Relaxed surfaces of Ni3Al4Tc7V7B14 (Amm2)

Miller indices refer to the conventional cell with roughly a = 3.0 Å, b = 3.0 Å, c = 76.8 Å. A slab's termination, or an adsorbate's site, needn't be the most stable one. Unless it was free, the lattice is the bulk crystal's, which may come from another functional.

A (001) slab (8 Al, 28 B, 6 Ni, 14 Tc and 14 V atoms), relaxed in r2SCAN with the first 54 atoms held:
70
Lattice="2.979 0 0 0 6.0493 0 0 0 53.0931" pbc="T T F"
Al 0 1.512 12.694
Al 0 4.537 12.694
Ni 1.489 0 14.083
Ni 1.489 3.025 14.083
Al 0 1.512 15.395
Al 0 4.537 15.395
Tc 1.489 0 17.082
Tc 1.489 3.025 17.082
B 0 1.512 17.821
B 0 4.537 17.821
B 1.489 1.512 18.827
B 1.489 4.537 18.827
V 0 0 19.46
V 0 3.025 19.46
Tc 1.489 1.512 21.173
Tc 1.489 4.537 21.173
B 0 0 21.945
B 0 3.025 21.945
B 1.489 0 22.951
B 1.489 3.025 22.951
V 0 1.512 23.563
V 0 4.537 23.563
Tc 1.489 0 25.298
Tc 1.489 3.025 25.298
B 0 1.512 26.056
B 0 4.537 26.056
B 1.489 1.512 27.073
B 1.489 4.537 27.073
V 0 0 27.709
V 0 3.025 27.709
V 1.489 1.512 29.379
V 1.489 4.537 29.379
B 0 0 30.014
B 0 3.025 30.014
B 1.489 0 31.031
B 1.489 3.025 31.031
Tc 0 1.512 31.791
Tc 0 4.537 31.791
V 1.489 0 33.521
V 1.489 3.025 33.521
B 0 1.512 34.144
B 0 4.537 34.144
B 1.489 1.512 35.154
B 1.489 4.537 35.154
Tc 0 0 35.907
Tc 0 3.025 35.907
V 1.489 1.512 37.646
V 1.489 4.537 37.646
B 0 0 38.255
B 0 3.025 38.255
B 1.489 0 39.262
B 1.489 3.025 39.262
Tc 0 1.512 40.034
Tc 0 4.537 40.034
Al 0 1.512 7.393
Ni 1.489 0.101 8.678
Ni 1.489 2.924 8.678
Al 0 4.537 9.853
Al 0 1.512 10.039
Ni 1.489 3.057 11.361
Ni 1.489 6.016 11.361
V 1.489 0.006 41.73
V 1.489 3.018 41.73
B 0 1.512 42.394
B 0 4.537 42.397
B 1.489 1.512 43.433
B 1.489 4.537 43.363
Tc 0 3.039 44.075
Tc 0 6.035 44.075
Al 1.489 4.537 45.655

A (001) slab (4 Al, 14 B, 3 Ni, 7 Tc and 7 V atoms), relaxed in r2SCAN with the first 26 atoms held:
35
Lattice="2.979 0 0 0 3.0246 0 0 0 51.4065" pbc="T T F"
Al 0 1.512 12.694
Ni 1.489 0 14.083
Al 0 1.512 15.395
Tc 1.489 0 17.082
B 0 1.512 17.821
B 1.489 1.512 18.827
V 0 0 19.46
Tc 1.489 1.512 21.173
B 0 0 21.945
B 1.489 0 22.951
V 0 1.512 23.563
Tc 1.489 0 25.298
B 0 1.512 26.056
B 1.489 1.512 27.073
V 0 0 27.709
V 1.489 1.512 29.379
B 0 0 30.014
B 1.489 0 31.031
Tc 0 1.512 31.791
V 1.489 0 33.521
B 0 1.512 34.144
B 1.489 1.512 35.154
Tc 0 0 35.907
V 1.489 1.512 37.646
B 0 0 38.255
B 1.489 0 39.262
Al 0 1.512 7.301
Ni 1.489 0 8.488
Al 0 1.512 9.975
Ni 1.489 0 11.358
Tc 0 1.512 40.045
V 1.489 0 41.725
B 0 1.512 42.403
B 1.489 1.512 43.463
Tc 0 0 43.98

A (115) slab (20 Al, 70 B, 15 Ni, 35 Tc and 35 V atoms), relaxed in r2SCAN with the first 63 atoms held:
175
Lattice="4.2453 0 0 0.9806 38.8968 0 0 0 24.9861" pbc="T T F"
Al 4.148 2.202 10.575
Tc 0.916 25.633 10.588
Tc 0.948 10.747 10.68
Ni 2.026 3.577 10.764
B 3.071 11.511 10.786
V 3.039 27.355 10.825
Al 4.148 4.878 10.943
B 0.916 27.958 10.908
B 4.116 20.657 10.974
Tc 1.994 21.41 11.078
Tc 2.026 6.548 11.173
B 4.148 7.281 11.274
V 4.116 23.124 11.314
B 1.994 23.741 11.398
B 0.948 16.591 11.485
V 3.071 17.221 11.572
B 3.039 33.043 11.608
Tc 0.916 33.775 11.709
V 0.948 18.876 11.8
B 3.071 19.505 11.886
Al 3.039 35.446 11.939
B 2.026 12.363 11.974
V 4.148 12.969 12.058
B 4.116 28.811 12.097
Ni 5.161 36.746 12.118
Tc 1.994 29.576 12.202
Tc 2.026 14.688 12.294
Al 3.039 38.122 12.307
B 4.148 15.439 12.398
V 4.116 31.275 12.436
Ni 4.181 0.568 12.492
B 3.103 8.133 12.463
V 0.981 8.76 12.549
B 1.994 31.901 12.522
B 0.948 24.597 12.587
Al 2.058 1.912 12.677
Tc 3.071 25.343 12.69
Tc 3.103 10.457 12.783
Ni 4.181 3.288 12.867
B 0.981 11.222 12.888
V 0.948 27.065 12.927
Al 2.058 4.588 13.046
B 3.071 27.668 13.01
B 2.026 20.367 13.076
Tc 4.148 21.121 13.18
Tc 4.181 6.259 13.276
B 2.058 6.991 13.377
V 2.026 22.835 13.416
B 4.148 23.451 13.501
B 3.103 16.302 13.588
V 0.981 16.932 13.674
B 0.948 32.753 13.711
Tc 3.071 33.485 13.811
V 3.103 18.586 13.902
B 0.981 19.215 13.989
Al 0.948 35.156 14.042
B 4.181 12.073 14.077
V 2.058 12.68 14.16
B 2.026 28.521 14.199
Ni 3.071 36.456 14.221
Tc 4.148 29.286 14.304
Tc 4.181 14.398 14.397
Al 5.194 37.832 14.41
B 0.903 17.211 7.295
V 2.989 17.845 7.473
B 3.024 33.714 7.454
V 0.867 19.412 7.689
B 3.024 20.068 7.698
Tc 5.089 34.4 7.669
Al 2.977 35.991 7.691
B 1.966 13.019 7.776
B 4.079 15.981 7.898
B 4.068 29.542 7.905
V 4.082 13.63 7.976
B 1.934 32.494 7.958
Ni 5.104 37.339 8.096
Al 2.987 38.698 8.148
Tc 1.952 15.319 8.159
Tc 1.927 30.188 8.199
V 4.034 31.857 8.213
B 3.053 8.784 8.267
B 0.906 11.783 8.377
B 0.901 25.298 8.377
Ni 4.13 1.125 8.464
Al 2.007 2.502 8.493
V 0.912 9.414 8.462
B 3.016 28.254 8.457
B 1.962 21.087 8.625
Tc 3.013 11.097 8.661
Tc 3.003 25.954 8.674
V 0.87 27.612 8.716
Ni 4.124 3.865 8.799
Al 1.998 5.258 8.789
B 1.988 7.569 8.885
Tc 4.082 21.636 9.046
B 4.094 24.007 8.973
Tc 4.108 6.942 9.122
V 1.948 23.381 9.21
B 3.053 16.873 9.381
V 0.909 17.542 9.498
B 0.904 33.337 9.475
V 3.033 19.131 9.72
Tc 3.006 34.042 9.679
B 0.937 19.811 9.793
Al 5.133 35.703 9.847
B 4.131 12.639 9.858
V 1.968 13.29 10.011
B 1.963 29.099 9.981
Tc 4.063 29.866 10.149
Ni 3.005 37.033 10.059
Tc 4.104 14.987 10.16
B 0.979 8.395 10.348
B 1.985 15.713 10.275
V 1.964 31.542 10.287
Al 5.128 38.404 10.253
B 4.095 32.212 10.392
Ni 2.022 0.863 10.459
V 3.06 9.074 10.488
B 3.057 24.869 10.463
Ni 2.094 0.274 14.526
B 2.042 15.163 14.527
V 2.035 30.959 14.497
B 1.001 7.82 14.593
B 4.117 31.639 14.637
Al 4.214 1.629 14.732
V 3.131 8.49 14.699
B 3.116 24.327 14.712
Tc 1.033 10.165 14.834
Tc 0.993 25.05 14.823
Ni 2.092 3 14.926
B 3.132 10.93 15.003
V 3.131 26.752 14.981
Al 4.208 4.33 15.137
B 0.969 27.392 15.124
B 4.177 20.056 15.178
Tc 2.086 20.862 15.239
Tc 2.091 5.99 15.306
B 4.192 6.694 15.509
V 4.208 22.5 15.497
B 2.052 23.187 15.613
V 3.149 16.643 15.769
Tc 0.988 33.093 15.862
B 1.005 16.013 15.964
V 1.029 18.318 15.991
B 3.109 32.466 16.1
Al 3.1 34.777 16.195
Ni 0.974 36.169 16.186
V 4.225 12.414 16.267
Tc 2.092 14.058 16.31
Tc 2.083 28.94 16.325
B 3.134 18.855 16.359
Ni 4.231 0.011 16.521
B 2.08 11.773 16.541
V 4.185 30.622 16.523
Al 3.091 37.531 16.492
B 4.195 14.723 16.6
B 4.193 28.257 16.605
B 2.043 31.252 16.717
Al 2.11 1.335 16.837
V 1.061 8.174 16.772
Tc 3.169 9.84 16.785
Tc 3.17 24.713 16.832
Ni 4.238 2.694 16.889
B 3.161 7.534 17.025
V 1.026 26.419 17.017
B 1.028 10.485 17.081
B 1.039 24.078 17.129
Tc 4.237 20.645 17.201
B 3.138 27.019 17.208
Al 2.12 4.04 17.295
Tc 4.253 5.631 17.316
B 2.089 19.927 17.313
B 2.071 6.316 17.532
V 2.104 22.216 17.516
B 4.217 22.865 17.735

A (113) slab (20 Al, 70 B, 15 Ni, 35 Tc and 35 V atoms), relaxed in r2SCAN with the first 59 atoms held:
175
Lattice="4.2453 0 0 -1.1098 38.6644 0 0 0 24.7665" pbc="T T F"
Al 3.103 37.477 10.495
Ni 2.09 0.164 10.607
Al -0.032 1.516 10.719
Ni 2.09 2.9 10.833
B 1.013 15.934 10.845
B -0.065 28.168 10.791
Al -0.032 4.208 10.941
V 3.136 16.567 10.897
Tc 2.058 28.938 10.855
V 1.013 18.232 11.035
V -0.065 30.647 10.996
B 2.058 31.277 11.048
Tc 2.09 5.889 11.08
B -0.032 6.625 11.141
B 3.136 18.864 11.087
B 1.013 23.987 11.51
B 2.09 11.738 11.563
V -0.032 12.348 11.614
Tc 3.136 24.738 11.572
V 1.013 26.471 11.716
Tc 2.09 14.077 11.756
B -0.032 14.832 11.819
B 3.136 27.077 11.766
B 2.09 19.791 12.229
B 1.013 32.193 12.188
Tc 3.136 32.929 12.249
B 3.168 7.541 12.281
V 1.045 8.172 12.333
Tc -0.032 20.549 12.291
V 2.09 22.273 12.434
Al 1.013 34.61 12.388
Tc 3.168 9.879 12.474
B 1.045 10.648 12.538
B -0.032 22.893 12.485
Ni 3.136 35.918 12.496
Al 1.013 37.302 12.611
Ni -1.11 38.654 12.722
Al 2.123 1.341 12.834
Ni 0 2.725 12.948
B 2.09 27.994 12.906
B 3.168 15.759 12.96
V 1.045 16.393 13.013
Tc -0.032 28.763 12.97
Al 2.123 4.033 13.056
V 2.09 30.472 13.111
Tc 0 5.714 13.195
V 3.168 18.057 13.15
B 1.045 18.69 13.202
B -0.032 31.102 13.163
B 2.123 6.451 13.256
B 3.168 23.812 13.626
B 0 11.563 13.678
V 2.123 12.173 13.729
Tc 1.045 24.563 13.688
V 3.168 26.296 13.831
Tc 0 13.902 13.872
B 2.123 14.657 13.934
B 1.045 26.903 13.881
B 3.168 32.018 14.304
B 2.027 12.09 7.304
B 0.954 24.491 7.258
V -0.107 12.746 7.489
Tc 3.041 25.162 7.538
B 3.063 27.452 7.514
B -0.098 15.043 7.563
V 0.937 26.775 7.585
Tc 2.003 14.337 7.716
B -0.1 23.242 7.888
B 0.96 10.913 7.976
B 2.033 20.292 8.018
B 0.974 32.6 8.022
B 3.116 7.941 8.056
Al 0.938 34.897 8.113
V 0.976 8.58 8.208
V 2.001 22.621 8.191
Tc 3.051 33.292 8.185
Tc 3.074 10.277 8.311
Tc -0.108 20.96 8.26
B 2.014 28.502 8.388
Ni 3.069 36.271 8.42
Al 0.954 37.638 8.391
B 3.106 16.168 8.456
Ni 4.19 0.333 8.649
Al 2.068 1.706 8.605
B -0.107 31.399 8.617
B 2.051 6.767 8.738
B 0.983 19.027 8.703
Al 2.061 4.464 8.77
V 0.963 16.723 8.798
Tc -0.113 29.037 8.808
Ni -0.059 3.078 8.851
V 3.084 18.407 8.934
V 1.992 30.807 8.886
Tc -0.072 6.162 9.012
B -0.058 11.875 9.437
B 3.101 24.156 9.386
V 2.03 12.57 9.516
Tc 0.948 24.927 9.504
V 3.081 26.596 9.61
Tc -0.091 14.22 9.686
B 2.061 15.027 9.704
B 0.993 27.274 9.658
B -0.059 19.946 10.096
B 3.118 32.345 10.053
B 1.043 7.684 10.156
Tc 2.035 20.725 10.229
Tc 0.973 33.076 10.206
V 3.122 8.364 10.256
Tc 1.007 10.051 10.338
V -0.067 22.422 10.269
B 2.049 23.067 10.344
Al 3.102 34.744 10.275
B 3.127 10.795 10.402
Ni 0.975 36.089 10.414
Tc 1.043 32.712 14.341
B 1.066 7.351 14.424
B 0.009 19.637 14.362
Tc 2.135 20.371 14.436
V 3.197 8.026 14.495
Tc 1.101 9.704 14.544
V 0.025 22.071 14.5
Al 3.171 34.377 14.491
B 2.102 22.734 14.604
Ni 1.051 35.708 14.565
B 3.193 10.493 14.666
Al 3.171 37.102 14.664
Ni 1.052 38.466 14.758
Al 0.034 1.168 14.889
Ni 2.157 2.554 15.017
B -0.004 27.792 15.022
Tc 2.15 28.601 15.046
B 1.057 15.572 15.065
V 3.206 16.256 15.101
Al 0.028 3.892 15.158
Tc 2.156 5.564 15.238
V 1.085 17.856 15.238
V 0.016 30.243 15.21
B 3.186 18.533 15.32
B 2.098 30.955 15.287
B 0.014 6.281 15.406
Tc 3.225 24.324 15.73
V 0.053 12.042 15.834
Tc 2.161 13.789 15.913
V 1.108 26.083 15.928
B 1.089 23.692 16.041
B 2.152 11.438 16.126
B 0.035 14.365 16.301
B 3.206 26.625 16.308
Tc 3.208 32.478 16.419
Tc 3.237 9.509 16.505
Tc 0.043 20.157 16.454
V 2.156 21.856 16.542
V 1.129 7.836 16.581
Al 1.077 34.178 16.649
Ni 3.194 35.564 16.55
B 0.033 22.482 16.711
B 1.091 31.897 16.736
Ni -1.059 38.296 16.731
B 1.104 10.171 16.757
B 2.163 19.505 16.751
Al 1.065 36.929 16.783
B 3.23 7.207 16.866
Al 2.175 0.982 17.003
Ni 0.057 2.343 16.987
Tc 0.059 28.474 17.004
V 1.129 16.09 17.143
B 3.216 15.431 17.172
B 2.155 27.758 17.163
V 2.157 30.061 17.242
Al 2.186 3.719 17.32
Tc 0.073 5.312 17.262
V 3.25 17.664 17.278
B 2.136 6.017 17.435
B 1.091 18.31 17.419
B 0.021 30.739 17.411

A (111) slab (20 Al, 70 B, 15 Ni, 35 Tc and 35 V atoms), relaxed in r2SCAN with the first 59 atoms held:
175
Lattice="4.2453 0 0 1.0452 38.5478 0 0 0 24.7557" pbc="T T F"
B 4.245 11.598 10.576
V 2.123 12.21 10.593
Tc 4.245 13.944 10.641
B 2.123 14.702 10.661
B 4.245 19.675 10.798
Tc 2.123 20.436 10.819
V 4.245 22.165 10.867
B 2.123 22.787 10.884
B 4.245 27.903 11.025
Tc 2.123 28.675 11.046
V 4.245 30.389 11.093
B 2.123 31.021 11.111
B 1.077 7.447 11.523
V 3.2 8.079 11.541
Tc 1.077 9.792 11.588
B 3.2 10.564 11.609
B 1.077 15.69 11.75
V 3.2 16.325 11.768
V 1.077 17.995 11.814
B 3.2 18.629 11.831
B 1.077 23.768 11.973
Tc 3.2 24.521 11.993
V 1.077 26.259 12.041
B 3.2 26.867 12.058
B 1.077 31.998 12.199
Tc 3.2 32.737 12.22
Al 1.077 34.423 12.266
Ni 3.2 35.734 12.302
Al 1.077 37.123 12.341
Al 4.278 1.287 12.415
Ni 3.2 38.479 12.378
Ni 2.155 2.675 12.453
Al 4.278 3.987 12.49
Tc 2.155 5.673 12.536
B 4.278 6.412 12.556
B 2.155 11.54 12.698
V 4.278 12.152 12.714
Tc 2.155 13.886 12.762
B 4.278 14.643 12.783
B 2.155 19.617 12.92
Tc 4.278 20.377 12.941
V 2.155 22.106 12.989
B 4.278 22.729 13.006
B 2.155 27.845 13.147
Tc 4.278 28.616 13.168
V 2.155 30.331 13.215
B 4.278 30.963 13.232
B 3.232 7.389 13.645
V 1.11 8.021 13.662
Tc 3.232 9.734 13.709
B 1.11 10.505 13.731
B 3.232 15.631 13.872
V 1.11 16.267 13.889
V 3.232 17.936 13.935
B 1.11 18.571 13.953
B 3.232 23.709 14.094
Tc 1.11 24.462 14.115
V 3.232 26.2 14.163
B 1.11 26.809 14.18
B 1.023 7.576 7.255
B 3.139 10.565 7.343
V 3.132 8.263 7.388
Tc 0.991 9.861 7.543
B 1.029 15.835 7.531
V 3.118 16.485 7.633
B 3.151 18.725 7.61
V 0.993 18.069 7.674
B 1.009 24.006 7.715
B 3.127 26.979 7.794
Tc 3.105 24.687 7.948
V 0.998 26.313 7.904
B 4.201 6.453 7.987
B 1.039 32.175 8.019
Al 1.002 34.482 7.994
B 2.088 11.739 8.131
Tc 3.114 32.879 8.142
Al 4.223 1.422 8.228
Al 4.214 4.18 8.207
Ni 3.134 35.882 8.244
Al 1.018 37.242 8.157
Tc 2.084 5.894 8.336
B 4.211 14.674 8.275
Ni 2.101 0.057 8.35
Ni 2.097 2.8 8.382
B 2.088 19.844 8.417
B 4.212 22.783 8.439
V 4.19 12.309 8.489
Tc 2.085 14.056 8.599
B 2.075 28.086 8.603
B 4.201 31.008 8.675
Tc 4.208 20.438 8.776
V 2.068 22.2 8.757
Tc 4.194 28.653 8.995
V 2.056 30.425 8.978
B 3.194 7.48 9.389
V 1.028 8.192 9.429
Tc 3.142 9.838 9.506
B 1.05 10.645 9.487
B 3.19 15.732 9.638
V 1.04 16.417 9.678
V 3.162 18.021 9.721
B 1.067 18.706 9.719
B 3.172 23.8 9.85
Tc 1.014 24.593 9.915
V 3.145 26.262 9.936
B 1.059 26.944 9.943
B 3.181 32.031 10.057
Tc 1.037 32.767 10.172
Al 3.164 34.435 10.155
Ni 1.035 35.783 10.224
Ni 4.234 0.001 10.331
Al 2.117 1.369 10.349
Al 3.16 37.175 10.275
Ni 4.238 2.77 10.374
Al 2.118 4.104 10.372
Tc 4.246 5.775 10.431
B 2.121 6.469 10.408
B 3.235 31.941 14.348
Tc 1.109 32.635 14.324
Al 3.237 34.306 14.383
Ni 1.118 35.64 14.382
Al 3.239 37.04 14.406
Ni 1.122 38.408 14.424
Al 2.195 1.234 14.48
Ni 0.075 2.626 14.531
Al 2.191 3.973 14.6
Tc 4.318 5.641 14.584
B 2.174 6.376 14.698
B 4.293 11.455 14.812
V 2.21 12.148 14.822
Tc 4.337 13.808 14.835
B 2.183 14.609 14.909
B 4.305 19.535 15.044
Tc 2.214 20.343 15.013
V 4.335 22 15.094
B 2.17 22.7 15.124
Tc 2.215 28.571 15.25
B 4.306 27.765 15.268
V 4.328 30.219 15.328
B 2.163 30.93 15.367
V 3.3 7.979 15.778
Tc 1.16 9.75 15.759
V 3.285 16.196 15.993
V 1.162 17.892 16.04
B 1.154 7.396 16.078
B 3.277 10.314 16.153
Tc 3.29 24.345 16.166
B 1.144 15.6 16.264
B 3.266 18.475 16.343
V 1.176 26.116 16.27
Tc 3.273 32.517 16.419
Ni 3.26 35.61 16.373
Ni 3.255 38.352 16.406
Ni 2.222 2.527 16.511
B 1.161 23.767 16.526
Al 1.143 34.23 16.548
Al 1.132 36.987 16.528
Al 0.092 1.166 16.599
Tc 2.241 5.528 16.613
B 3.272 26.674 16.609
B 4.317 6.23 16.738
Al 0.108 3.925 16.762
V 4.355 12.084 16.85
Tc 2.246 13.695 16.807
B 1.156 31.958 16.77
B 2.226 11.415 16.966
B 4.342 14.385 17.032
Tc 4.368 20.352 16.987
V 2.23 21.953 17.123
B 2.219 19.649 17.176
Tc 4.373 28.554 17.212
B 4.35 22.621 17.271
B 2.222 27.846 17.41
V 2.223 30.148 17.368
B 4.334 30.836 17.5
